Zn4TaNbN6 (C2)

Zn4TaNbN6 was modelled from Mg2TaN3 (C2/c; itself a constructed crystal) by replacing 50% of the Ta by Nb in an ordered pattern, then replacing Mg by Zn.

r2SCAN: meta-GGA DFT, gave the structure
HSE06: hybrid DFT, relaxed for itself
PBEsol: plane-wave DFT, relaxed for itself
PET-OMat-S: machine-learned potential, relaxed for itself

Computing times, on virtual CPUs of a shared AMD EPYC server
Method | k-points | One run
r2SCAN | 5×5×5 | 95 s on 1 CPU
PBEsol | 5×5×5 | 59 s on 1 CPU
r2SCAN+rVV10 | 5×5×5 | 63 s on 1 CPU
HSE06 | 3×3×3 | 73 s on 1 CPU
HISS | 3×3×3 | 82 s on 1 CPU
PET-OMat-S | n/a | under 1 s on 1 CPU
One run is the wall time to compute the 12-atom cell from scratch, at fixed geometry with those k-points, plus any analysis of its bands, orbitals and charges, which differs between methods. Semilocal runs correct the energies, forces and stresses of HSE06 and HISS for a coarse k-mesh, and a single run's time leaves them out.

The cell's proportions changed by 24% as it relaxed. A static permittivity above about 25 can be sensitive to the pseudopotential for Ta. Programs then differ by 10 to 40%, and two that agree can share an error. The HSE06 k-mesh is coarse, which can put its gap about 0.05 eV off.

Property | r2SCAN | HSE06 | PBEsol | PET-OMat-S
Band gap (eV) | 1.92 | 2.68 | 1.59 | n/a
Formation energy (eV/atom) | −0.628 | −0.527 | −0.524 | −0.475
Volume per atom (Å³) | 12.38 | 12.43 | 12.23 | 12.81
Mean static permittivity | 36.0 | n/a | 31.8 | n/a
Bulk modulus (GPa) | n/a | 165 | 167 | 146
Harmonic-mean electron mass (m_e) | 0.733 | 0.688 | 0.700 | n/a

In r2SCAN the gap is indirect; the valence edge is mainly N p; the conduction edge is mainly Nb d and Ta d.

At 0 K, r2SCAN finds no imaginary vibration at the zone centre.

Monoclinic, C2 (No. 5), with a = 10.188 Å, b = 5.826 Å, c = 5.915 Å, β = 122.2°
N 2b (0, 0.922, 1/2), 2a (0, 0.078, 0), 4c (0.3513, 0.067, 0.068), 4c (0.1475, 0.433, 0.428)
Zn 4c (0.3461, 0.412, 0.051), 4c (0.1533, 0.087, 0.446)
Nb 2b (0, 0.590, 1/2)
Ta 2a (0, 0.412, 0)

Ta has 5 N at 1.95 to 2.15 Å; Nb has 5 N at 1.93 to 2.17 Å; Zn has 4 N at 1.96 to 2.25 Å.